Relaxed structures from a DFT study of these cases:
- an O vacancy with added 2 H near the interface of amorphous Al2O3 on amorphous In3GaZn2O8
- an O vacancy near the interface of amorphous Al2O3 on amorphous In3GaZn2O8

They can include metastable forms and reference structures, such as a clean host or a free molecule. Learned potentials proposed many of the starting structures, and made any amorphous part.

A periodic cell (Al52Ga10H2In30O157Zn20), relaxed in r2SCAN:
271
Lattice="11 0 0 0 11 0 0 0 26.1985" pbc="T T T"
O 0.37 10.115 0.203
O 7.535 9.435 0.254
In 8.235 3.522 0.374
In 2.522 3.753 0.605
O 5.539 7.114 0.556
Zn 6.916 0.199 0.825
Zn 3.574 0.37 0.79
Ga 5.718 5.245 1.026
O 9.245 5.19 0.955
O 5.975 3.199 1.145
In 3.483 7.458 1.1
In 9.398 9.136 1.111
O 1.343 7.764 1.17
O 3.842 5.211 1.406
In 0.104 6.059 1.428
Zn 0.025 2.477 1.599
O 9.161 2.268 1.716
O 3.281 9.691 1.732
O 3.292 2.067 1.915
Zn 1.344 9.744 1.962
O 1.031 4.011 2.265
O 5.843 0.117 2.449
O 9.444 7.493 2.418
O 0.853 0.834 2.547
O 8.845 10.551 2.569
O 6.533 5.64 2.725
Zn 8.462 5.727 2.675
In 5.332 2.133 2.798
O 3.953 7.27 3.158
Zn 4.109 5.186 3.404
Ga 10.328 0.131 3.495
Ga 2.331 1.571 3.466
Zn 8.856 2.755 3.541
O 0.577 6.537 3.619
O 0.235 9.471 3.625
In 4.29 9.478 3.567
O 7.156 1.98 3.946
O 9.437 4.534 4.001
Ga 10.188 7.745 4.131
O 4.711 3.538 4.204
O 6.16 8.927 4.195
In 7.262 10.712 4.164
O 3.531 0.389 4.27
In 0.646 4.454 4.314
Zn 2.326 7.139 4.289
O 10.037 1.528 4.605
In 6.414 6.889 4.56
O 2.658 5.304 4.821
O 1.766 2.6 4.885
O 8.536 7.149 5.024
O 2.954 8.735 5.215
Zn 1.183 9.507 5.366
In 6.309 2.887 5.637
O 8.838 10.178 5.579
O 6.846 5.006 5.676
O 10.848 8.12 5.901
Zn 4.288 0.515 6.047
O 6.322 0.497 5.98
In 8.954 5.017 6.056
In 3.146 3.913 6.197
O 0.104 4.861 6.302
O 5.157 6.946 6.268
In 9.167 1.059 6.474
Zn 1.185 1.602 6.518
O 4.506 2.388 6.614
O 8.137 2.966 6.743
In 8.874 8.427 6.856
O 1.206 10.668 6.857
Zn 0.388 6.585 7.067
In 3.889 8.273 7.128
Zn 5.865 5.498 7.319
O 10.628 1.968 7.533
O 4.285 10.317 7.614
O 2.12 2.861 7.729
O 9.367 6.445 7.656
O 1.79 7.771 7.869
O 7.159 8.749 7.998
In 6.42 10.769 7.997
O 4.176 4.732 8.078
Ga 0.942 9.485 8.213
O 8.352 0.556 8.37
In 3.988 2.559 8.706
In 7.782 2.781 8.848
O 10.183 9.174 8.79
O 5.944 1.725 8.902
O 6.838 4.83 8.908
In 0.387 3.036 9.098
O 4.361 8.052 9.249
Zn 8.645 5.61 9.253
O 9.452 3.861 9.692
Zn 2.299 7.503 9.815
O 1.806 9.668 9.845
In 6.566 8.187 9.935
In 3.941 10.126 9.879
O 3.24 1.096 10.009
In 9.281 0.073 10.149
In 4.842 5.198 10.057
O 6.064 10.233 10.191
Ga 10.177 8.063 10.341
O 10.842 1.371 10.398
O 1.85 3.745 10.385
O 8.519 7.219 10.402
O 0.547 6.91 10.618
Zn 1.477 0.445 10.677
O 4.638 3.246 10.723
Zn 5.964 1.616 10.909
O 7.961 1.665 10.857
O 3.217 6.304 11.061
O 6.031 6.499 11.147
O 9.888 9.533 11.514
Ga 3.001 2.744 11.567
In 9.259 2.934 11.83
In 1.441 5.307 11.848
O 3.731 9.537 12.012
Zn 7.903 6.381 12.126
O 2.09 1.294 12.332
In 4.495 7.479 12.293
O 10.868 3.983 12.419
O 7.977 4.522 12.558
O 5.316 1.228 12.677
O 6.256 8.572 12.658
Zn 5.528 10.346 12.799
O 2.89 4.066 12.86
O 9.998 1.384 13.302
Ga 9.934 8.984 13.296
O 8.72 7.584 13.462
Ga 0.819 1.434 13.612
In 2.457 9.464 13.651
O 0.622 8.375 13.752
O 0.907 5.656 14.023
O 3.42 7.537 14.009
Al 10.945 4.218 14.146
Ga 5.873 2.098 14.172
O 5.688 3.941 14.152
Al 7.542 4.237 14.249
Zn 3.85 4.503 14.364
O 7.681 2.432 14.48
In 7.143 8.469 14.567
O 1.301 10.943 14.583
O 6.367 10.421 14.664
O 0.882 2.866 14.763
O 9.415 9.92 14.834
O 9.417 4.504 14.981
Al 0.733 7.076 14.961
In 9.107 1.071 15.206
O 7.287 5.759 15.302
O 3.054 9.388 15.727
O 5.205 1.565 15.875
O 4.049 5.778 15.899
O 10.186 7.224 15.878
Al 3.632 7.636 15.858
Al 8.961 5.92 15.977
O 5.626 7.676 15.958
O 1.916 6.889 16.226
Al 6.116 0.069 16.255
O 3.004 3.519 16.276
Al 9.761 8.94 16.311
Al 1.801 10.52 16.275
Al 5.788 5.843 16.359
Al 1.181 2.656 16.518
O 8.071 8.483 16.635
O 10.306 2.083 16.728
Al 2.384 5.191 16.694
O 7.778 0.436 16.803
O 2 1.143 16.896
Al 4.535 2.862 16.933
O 5.771 4.154 17.047
O 0.277 9.697 16.963
O 0.678 4.328 17.078
O 5.469 9.866 17.378
Al 9.609 3.508 17.505
O 8.796 5.098 17.537
Al 6.516 8.311 17.467
O 3.861 7.764 17.865
O 7.918 2.873 18.045
O 6.613 6.389 18.036
O 2.579 10.263 18.227
Al 7.065 4.442 18.277
Al 7.861 1.181 18.401
O 4.217 2.017 18.445
Al 4.08 9.417 18.359
O 2.575 5.309 18.453
Al 2.546 1.134 18.71
Al 0.836 9.613 18.699
O 1.426 2.561 18.841
Al 1.117 4.372 19.036
Al 2.744 6.961 18.964
O 6.431 0.56 19.225
O 10.201 3.486 19.227
O 1.357 8.003 19.215
O 6.844 8.636 19.215
O 10.152 9.077 19.318
O 9.313 0.865 19.379
O 0.059 5.767 19.448
H 5.766 4.423 19.482
O 0.761 0.193 19.595
Al 10.882 1.836 19.558
Al 7.219 6.981 19.695
H 7.856 4.615 19.876
Al 10.679 7.442 19.934
Al 5.048 1.527 19.99
Al 9.503 5.049 19.969
O 8.905 6.782 20.03
O 4.52 9.335 20.148
Al 6.351 10.008 20.334
Al 9.468 10.35 20.298
O 3.34 0.859 20.404
O 3.494 6.746 20.552
O 1.801 4.322 20.89
O 6.042 6.399 20.882
O 5.917 2.738 21.049
O 7.956 10.223 21.109
Al 5.902 4.581 21.225
O 0.402 1.905 21.305
Al 4.851 7.737 21.327
O 5.508 0.303 21.437
Al 0.921 0.194 21.491
Al 3.763 10.44 21.516
Al 2.902 5.498 21.629
O 2.035 9.825 21.57
O 9.78 4.682 21.699
O 0.117 7.416 21.657
O 10.385 10.404 21.782
O 6.191 8.76 21.965
Al 1.361 3.099 22.085
O 4.294 4.538 22.184
Al 6.459 1.585 22.345
Al 1.673 8.17 22.414
O 8.146 2.157 22.649
Al 0.124 5.757 22.582
O 3.624 8.319 22.567
O 7.101 4.761 22.737
Al 7.551 9.555 22.693
Al 8.674 3.902 22.84
O 1.907 6.337 22.802
O 2.748 2.383 22.977
O 0.674 4.069 23.328
O 3.927 10.891 23.352
O 0.978 0.413 23.473
Al 4.116 3.364 23.51
O 8.973 8.885 23.517
Al 10.44 10.009 23.483
O 6.986 0.05 23.601
O 5.554 2.343 23.711
Al 2.611 0.868 23.907
O 0.725 8.801 23.885
O 10.043 5.907 23.983
O 5.007 6.438 23.957
Al 6.534 5.713 24.158
Al 4.121 7.887 24.195
Al 8.51 1.48 24.282
Al 5.367 10.77 24.388
O 9.25 3.375 24.509
Al 9.27 7.369 24.48
O 9.796 0.322 24.608
O 7.551 7.053 24.806
O 5.373 9.058 24.809
Al 10.944 4.052 24.919
O 3.977 3.39 25.286
O 2.803 8.039 25.34
Al 0.482 0.696 25.389
O 6.542 4.57 25.523
O 2.302 0.763 25.597
Al 5.656 2.578 25.596
Al 1.007 8.436 25.649
O 7.431 1.768 25.666
O 0.34 2.445 25.826
Al 6.544 8.161 25.799
O 5.159 0.744 25.861
O 10.239 7.826 25.869
O 1.012 5.023 25.969

A periodic cell (Al52Ga10H2In30O157Zn20, charge +1, net moment 1 μB), relaxed in r2SCAN:
271
Lattice="11 0 0 0 11 0 0 0 26.1985" pbc="T T T"
O 0.266 10.023 0.216
O 7.579 9.535 0.306
In 8.124 3.545 0.383
O 5.378 7.151 0.374
In 2.484 3.689 0.724
Zn 3.582 0.298 0.762
O 9.194 5.124 1.002
Ga 5.638 5.287 1.029
O 5.941 3.215 1.133
In 9.411 9.022 1.117
Zn 7.498 0.415 1.156
In 3.372 7.441 1.156
O 1.242 7.704 1.161
O 3.776 5.212 1.43
In 0.062 5.957 1.452
O 8.98 2.096 1.631
Zn 10.906 2.26 1.683
O 3.228 9.651 1.749
O 3.24 1.986 1.914
Zn 1.286 9.75 1.988
O 0.904 3.862 2.262
O 5.945 0.142 2.367
O 9.441 7.409 2.412
O 0.796 0.707 2.638
O 8.847 10.502 2.565
O 6.474 5.726 2.673
Zn 8.406 5.687 2.711
In 5.302 2.085 2.779
O 3.917 7.242 3.177
Zn 4.129 5.18 3.44
Ga 2.301 1.477 3.489
Zn 8.834 2.712 3.5
O 0.569 6.436 3.611
O 0.211 9.351 3.647
In 4.236 9.418 3.597
Ga 10.227 10.963 3.728
O 7.139 1.967 3.948
O 9.397 4.486 3.991
Ga 10.201 7.656 4.133
O 4.722 3.514 4.174
O 6.13 8.918 4.186
In 7.207 10.701 4.173
O 3.599 0.368 4.258
In 0.621 4.357 4.33
Zn 2.296 7.073 4.34
O 10.034 1.561 4.585
In 6.411 6.896 4.589
O 2.636 5.237 4.811
O 1.776 2.536 4.901
O 8.537 7.142 5.022
O 2.935 8.684 5.236
Zn 1.17 9.441 5.398
O 8.97 10.216 5.436
In 6.306 2.9 5.621
O 6.843 5.008 5.656
O 10.859 8.044 5.914
O 6.386 0.472 6.016
Zn 4.334 0.488 6.055
In 8.949 4.993 6.065
In 3.138 3.878 6.211
O 0.091 4.814 6.308
O 5.146 6.929 6.277
In 9.142 1.094 6.465
Zn 1.198 1.554 6.547
O 4.523 2.362 6.605
O 8.124 2.982 6.758
In 8.917 8.417 6.846
O 1.205 10.626 6.866
Zn 0.394 6.527 7.108
In 3.883 8.248 7.154
Zn 5.87 5.483 7.319
O 10.63 1.945 7.538
O 4.31 10.299 7.629
O 2.13 2.824 7.748
O 9.372 6.423 7.662
O 1.79 7.738 7.9
O 7.198 8.754 7.967
In 6.441 10.761 8.038
O 4.18 4.702 8.069
Ga 0.948 9.457 8.237
O 8.374 0.559 8.379
In 4.013 2.536 8.699
O 10.186 9.155 8.804
O 5.962 1.707 8.928
In 7.796 2.782 8.864
O 6.843 4.827 8.914
In 0.386 3.025 9.093
Zn 8.654 5.601 9.259
O 4.394 8.021 9.26
O 9.465 3.861 9.735
Zn 2.296 7.492 9.844
In 6.586 8.138 9.892
O 1.824 9.655 9.861
In 3.957 10.116 9.873
O 3.249 1.094 10.019
In 4.833 5.211 10.039
In 9.279 0.068 10.176
O 6.089 10.182 10.242
O 10.838 1.378 10.437
O 1.817 3.723 10.418
O 8.527 7.194 10.431
Ga 10.182 8.044 10.351
Zn 1.474 0.436 10.67
O 4.644 3.258 10.719
O 0.552 6.899 10.66
Zn 5.986 1.706 10.929
O 7.978 1.69 10.902
O 3.225 6.295 11.08
O 6.048 6.467 11.169
Ga 3.01 2.713 11.542
O 9.898 9.504 11.544
In 9.307 2.955 11.854
In 1.452 5.293 11.863
O 3.784 9.51 11.999
Zn 7.902 6.383 12.154
O 2.128 1.252 12.334
In 4.529 7.46 12.295
O 10.829 4.085 12.532
Zn 5.622 10.331 12.625
O 5.323 1.21 12.663
O 8.023 4.544 12.699
O 6.31 8.541 12.681
O 2.901 4.032 12.842
O 10.072 1.428 13.341
Ga 9.996 8.919 13.301
Ga 0.894 1.429 13.633
O 8.773 7.514 13.55
In 2.525 9.484 13.636
O 0.698 8.366 13.761
O 3.45 7.537 14.015
O 1.049 5.633 14.13
Ga 5.907 1.985 14.184
O 5.63 3.85 14.257
Al 0.056 4.221 14.25
Al 7.405 4.17 14.279
Zn 3.786 4.436 14.388
O 7.71 2.414 14.509
In 7.227 8.575 14.539
O 6.439 10.511 14.613
O 1.364 10.931 14.598
O 1.031 2.862 14.776
O 9.446 9.894 14.821
Al 0.855 7.097 14.987
In 9.206 1.078 15.214
O 9.682 4.433 15.381
O 7.369 5.562 15.471
O 3.164 9.399 15.737
Al 3.704 7.644 15.831
O 5.275 1.559 15.925
O 4.087 5.775 15.908
O 10.307 7.248 15.899
O 5.713 7.639 15.914
Al 9.044 6.006 16.035
Al 6.214 0.082 16.237
O 3.068 3.556 16.318
O 2.005 6.947 16.292
Al 9.839 8.948 16.3
Al 1.902 10.53 16.27
Al 5.791 5.823 16.385
Al 1.334 2.643 16.533
O 8.158 8.383 16.631
O 10.505 2.031 16.731
Al 2.45 5.242 16.741
O 7.893 0.378 16.771
O 2.175 1.149 16.872
O 0.354 9.709 16.943
Al 4.58 2.848 16.951
O 0.768 4.348 17.087
Al 9.874 3.646 17.197
O 5.761 4.162 17.235
O 5.566 9.865 17.316
Al 6.563 8.309 17.412
O 8.128 2.918 17.694
O 8.979 5.257 17.694
O 4.024 7.758 17.914
Al 7.334 4.459 18.014
O 6.64 6.341 18.019
O 2.632 10.267 18.192
Al 7.959 1.272 18.286
Al 4.155 9.459 18.291
O 4.243 2.043 18.461
O 2.617 5.355 18.522
Al 2.6 1.152 18.713
Al 0.934 9.629 18.653
O 1.492 2.584 18.791
Al 1.135 4.387 19.033
O 6.508 0.7 19.131
O 10.269 3.5 19.085
Al 2.937 6.986 19.057
O 1.525 8.034 19.224
O 6.802 8.596 19.176
O 9.347 0.864 19.308
O 10.223 9.016 19.268
Al 10.908 1.842 19.428
O 0.02 5.827 19.386
O 0.799 0.205 19.516
H 7.681 4.515 19.679
Al 6.972 6.934 19.67
Al 9.49 4.98 19.759
Al 10.943 7.49 19.88
Al 5.087 1.587 19.969
O 4.551 9.601 20.022
O 8.69 6.722 20.188
Al 6.328 10.068 20.212
Al 9.467 10.324 20.201
O 3.325 0.975 20.437
O 3.536 6.745 20.719
O 1.721 4.337 20.92
O 5.969 6.184 20.89
O 5.912 2.918 20.97
O 7.94 10.173 20.994
O 0.368 1.903 21.211
H 8.752 6.752 21.155
Al 0.909 0.199 21.416
O 5.595 0.431 21.362
Al 3.763 10.498 21.421
O 9.723 4.681 21.521
O 2.037 9.833 21.505
Al 5.862 4.562 21.626
O 0.095 7.432 21.612
Al 2.811 5.483 21.699
O 10.374 10.386 21.683
Al 4.91 7.458 21.842
O 6.177 8.704 21.921
Al 1.248 3.079 22.089
Al 6.489 1.689 22.328
O 4.188 4.539 22.35
Al 1.671 8.205 22.444
Al 0.03 5.759 22.515
Al 7.504 9.612 22.614
O 8.136 2.326 22.683
O 3.534 8.358 22.68
O 1.79 6.322 22.842
O 7.11 4.855 22.894
Al 8.781 4.132 22.96
O 2.601 2.382 23.056
O 3.951 10.94 23.241
O 0.477 4.049 23.316
O 0.921 0.382 23.382
O 8.926 8.927 23.426
Al 10.407 10.041 23.4
O 6.969 0.11 23.519
Al 3.983 3.302 23.606
O 9.634 5.94 23.636
O 5.107 6.689 23.581
O 5.503 2.411 23.661
Al 2.557 0.768 23.862
O 0.674 8.814 23.865
Al 8.509 1.557 24.271
Al 6.511 5.864 24.253
Al 4.096 8.001 24.305
Al 9.164 7.426 24.405
Al 5.362 10.869 24.356
O 9.766 0.336 24.558
O 9.276 3.387 24.605
O 5.345 9.169 24.838
O 7.477 7.205 24.881
Al 0.013 3.783 25.004
O 3.912 3.389 25.348
Al 0.446 0.557 25.398
O 2.733 7.985 25.364
O 2.252 0.513 25.536
O 7.369 1.814 25.609
Al 5.586 2.535 25.622
O 6.434 4.704 25.553
Al 0.934 8.375 25.638
O 5.015 0.823 25.77
O 10.204 7.713 25.77
O 0.364 2.269 25.9
Al 6.504 8.329 25.899
O 0.963 4.907 25.965

A periodic cell (Al52Ga10H2In30O157Zn20), relaxed in r2SCAN:
271
Lattice="11 0 0 0 11 0 0 0 26.1985" pbc="T T T"
O 0.264 10.035 0.198
O 5.363 7.162 0.341
O 7.579 9.544 0.29
In 8.108 3.557 0.388
In 2.479 3.698 0.718
Zn 3.581 0.31 0.757
O 9.193 5.136 0.972
Ga 5.628 5.296 1.013
O 5.933 3.222 1.118
In 3.361 7.452 1.146
O 1.232 7.715 1.145
In 9.408 9.028 1.115
Zn 7.512 0.429 1.161
O 3.768 5.225 1.413
In 0.063 5.958 1.453
O 8.97 2.099 1.617
Zn 10.898 2.262 1.685
O 3.223 9.659 1.731
O 3.232 1.996 1.9
Zn 1.281 9.762 1.984
O 0.894 3.872 2.248
O 5.943 0.158 2.341
O 9.44 7.41 2.401
O 0.791 0.711 2.628
O 6.473 5.737 2.644
O 8.846 10.51 2.554
Zn 8.403 5.694 2.693
In 5.293 2.093 2.772
O 3.909 7.251 3.163
Zn 4.132 5.197 3.432
Ga 2.296 1.48 3.481
Zn 8.83 2.719 3.496
O 0.568 6.441 3.601
O 0.206 9.353 3.635
In 4.229 9.424 3.589
Ga 10.214 10.96 3.742
O 7.134 1.975 3.937
O 9.392 4.498 3.973
Ga 10.201 7.66 4.127
O 3.61 0.382 4.241
O 4.723 3.529 4.16
O 6.133 8.924 4.15
In 7.197 10.712 4.163
In 0.617 4.36 4.324
Zn 2.293 7.082 4.341
O 10.038 1.578 4.573
In 6.413 6.906 4.579
O 2.631 5.245 4.795
O 1.778 2.543 4.891
O 8.539 7.153 5.016
O 2.937 8.694 5.228
Zn 1.17 9.448 5.388
O 8.979 10.232 5.413
In 6.303 2.911 5.613
O 6.839 5.018 5.644
O 10.864 8.049 5.906
Zn 4.331 0.495 6.049
O 6.384 0.478 6.008
In 8.945 5.006 6.055
In 3.139 3.895 6.203
O 0.085 4.818 6.301
O 5.154 6.95 6.272
In 9.139 1.108 6.457
Zn 1.208 1.557 6.538
O 4.52 2.37 6.595
O 8.126 2.995 6.749
In 8.919 8.429 6.843
O 1.221 10.629 6.859
Zn 0.393 6.531 7.107
In 3.879 8.258 7.154
Zn 5.873 5.501 7.312
O 10.639 1.925 7.538
O 4.308 10.315 7.634
O 2.127 2.839 7.739
O 9.371 6.435 7.657
O 1.787 7.743 7.903
O 7.2 8.776 7.969
In 6.438 10.777 8.038
O 4.182 4.713 8.06
Ga 0.944 9.463 8.231
O 8.367 0.581 8.375
In 4.011 2.55 8.69
O 10.183 9.164 8.804
O 5.954 1.718 8.929
In 7.793 2.795 8.856
O 6.843 4.84 8.909
In 0.382 3.039 9.075
Zn 8.653 5.616 9.253
O 4.387 8.032 9.266
O 9.468 3.877 9.729
Zn 2.303 7.498 9.843
In 6.587 8.147 9.889
O 1.815 9.675 9.858
In 3.944 10.136 9.866
O 3.228 1.122 10.025
In 4.842 5.228 10.029
In 9.262 0.074 10.18
O 6.077 10.191 10.27
O 1.806 3.72 10.417
O 8.535 7.199 10.44
Ga 10.188 8.053 10.351
O 10.813 1.408 10.451
Zn 1.443 0.445 10.663
O 4.64 3.277 10.717
O 0.564 6.912 10.672
O 7.971 1.713 10.906
Zn 5.989 1.761 10.935
O 3.229 6.296 11.085
O 6.054 6.474 11.181
Ga 3.005 2.697 11.523
O 9.912 9.506 11.556
In 9.328 2.97 11.833
In 1.461 5.291 11.852
O 3.778 9.515 11.991
Zn 7.902 6.381 12.155
O 2.118 1.238 12.334
In 4.531 7.473 12.291
O 10.817 4.133 12.545
Zn 5.643 10.345 12.537
O 5.314 1.218 12.658
O 8.017 4.54 12.702
O 6.31 8.557 12.685
O 2.882 4.006 12.839
O 10.069 1.449 13.346
Ga 10 8.905 13.301
Ga 0.891 1.428 13.633
O 8.77 7.505 13.572
In 2.525 9.495 13.626
O 0.702 8.359 13.773
O 3.45 7.55 14.014
Ga 5.907 1.964 14.187
O 1.093 5.616 14.188
O 5.618 3.836 14.264
Al 0.065 4.228 14.26
Al 7.39 4.163 14.274
Zn 3.778 4.431 14.371
O 7.701 2.415 14.529
In 7.228 8.606 14.531
O 6.457 10.548 14.61
O 1.355 10.928 14.6
O 1.023 2.856 14.782
O 9.447 9.895 14.82
Al 0.865 7.099 15.002
In 9.204 1.081 15.21
O 9.686 4.442 15.387
O 7.363 5.55 15.476
O 3.172 9.412 15.739
Al 3.708 7.655 15.822
O 5.273 1.562 15.938
O 4.081 5.78 15.894
O 10.313 7.25 15.909
O 5.713 7.644 15.907
Al 9.039 6.017 16.024
Al 6.222 0.092 16.241
O 3.062 3.56 16.319
O 2.014 6.972 16.312
Al 9.84 8.95 16.297
Al 1.901 10.533 16.265
Al 5.783 5.827 16.376
Al 1.332 2.648 16.537
O 8.16 8.383 16.628
O 10.502 2.038 16.744
Al 2.446 5.252 16.726
O 7.902 0.381 16.779
O 2.171 1.151 16.871
Al 4.575 2.857 16.948
O 0.354 9.714 16.942
O 0.765 4.358 17.085
Al 9.871 3.659 17.189
O 5.75 4.173 17.241
O 5.571 9.87 17.309
Al 6.562 8.31 17.404
O 8.123 2.931 17.691
O 8.976 5.27 17.691
O 4.035 7.764 17.914
Al 7.33 4.473 18.004
O 6.637 6.351 18.013
O 2.632 10.273 18.192
Al 7.958 1.286 18.284
Al 4.156 9.467 18.279
O 4.236 2.052 18.46
O 2.617 5.361 18.512
Al 0.935 9.638 18.65
Al 2.595 1.158 18.709
O 1.491 2.595 18.782
Al 1.132 4.398 19.022
Al 2.934 6.994 19.042
O 6.503 0.711 19.122
O 10.267 3.513 19.078
O 1.523 8.042 19.216
O 6.802 8.604 19.168
O 9.342 0.878 19.308
O 10.222 9.028 19.264
Al 10.904 1.854 19.414
O 0.018 5.839 19.376
O 0.797 0.218 19.505
H 7.676 4.53 19.671
Al 9.485 4.994 19.745
Al 6.969 6.944 19.663
Al 10.941 7.501 19.871
Al 5.082 1.595 19.963
O 4.549 9.611 20.012
O 8.687 6.735 20.181
Al 6.324 10.077 20.203
Al 9.463 10.336 20.194
O 3.317 0.983 20.434
O 3.53 6.757 20.707
O 1.715 4.349 20.91
O 5.962 6.192 20.878
O 5.91 2.926 20.958
O 7.936 10.184 20.985
H 8.752 6.763 21.149
O 0.364 1.916 21.198
Al 0.909 0.212 21.408
O 5.59 0.44 21.35
Al 3.757 10.503 21.413
O 9.72 4.695 21.508
O 2.03 9.837 21.486
Al 5.858 4.569 21.614
O 0.091 7.442 21.603
Al 2.807 5.494 21.687
O 10.372 10.399 21.673
Al 4.904 7.468 21.831
O 6.176 8.71 21.905
Al 1.241 3.092 22.08
Al 6.488 1.694 22.322
O 4.183 4.549 22.334
Al 1.669 8.217 22.435
Al 0.026 5.771 22.505
Al 7.497 9.623 22.606
O 8.134 2.34 22.669
O 3.533 8.372 22.67
O 1.787 6.334 22.83
Al 8.777 4.151 22.948
O 7.105 4.87 22.88
O 2.595 2.398 23.043
O 3.942 10.952 23.227
O 0.471 4.064 23.306
O 0.925 0.394 23.359
O 8.922 8.942 23.413
Al 10.405 10.056 23.391
O 6.954 0.118 23.5
O 5.497 2.426 23.642
Al 3.979 3.315 23.594
O 9.625 5.956 23.619
O 5.1 6.697 23.564
Al 2.554 0.786 23.853
O 0.67 8.829 23.851
Al 6.502 5.875 24.241
Al 8.524 1.595 24.265
Al 4.093 8.008 24.299
Al 5.355 10.88 24.342
Al 9.156 7.441 24.394
O 9.768 0.357 24.539
O 9.273 3.403 24.588
O 5.342 9.18 24.82
O 7.469 7.218 24.861
Al 0.007 3.798 25
O 3.908 3.402 25.333
O 2.724 7.996 25.347
Al 0.442 0.571 25.398
O 2.246 0.534 25.524
O 6.422 4.711 25.534
O 7.364 1.835 25.584
Al 5.582 2.548 25.607
Al 0.926 8.387 25.628
O 5.003 0.838 25.748
O 10.197 7.731 25.752
O 0.349 2.282 25.89
Al 6.499 8.343 25.888
O 0.964 4.921 25.95
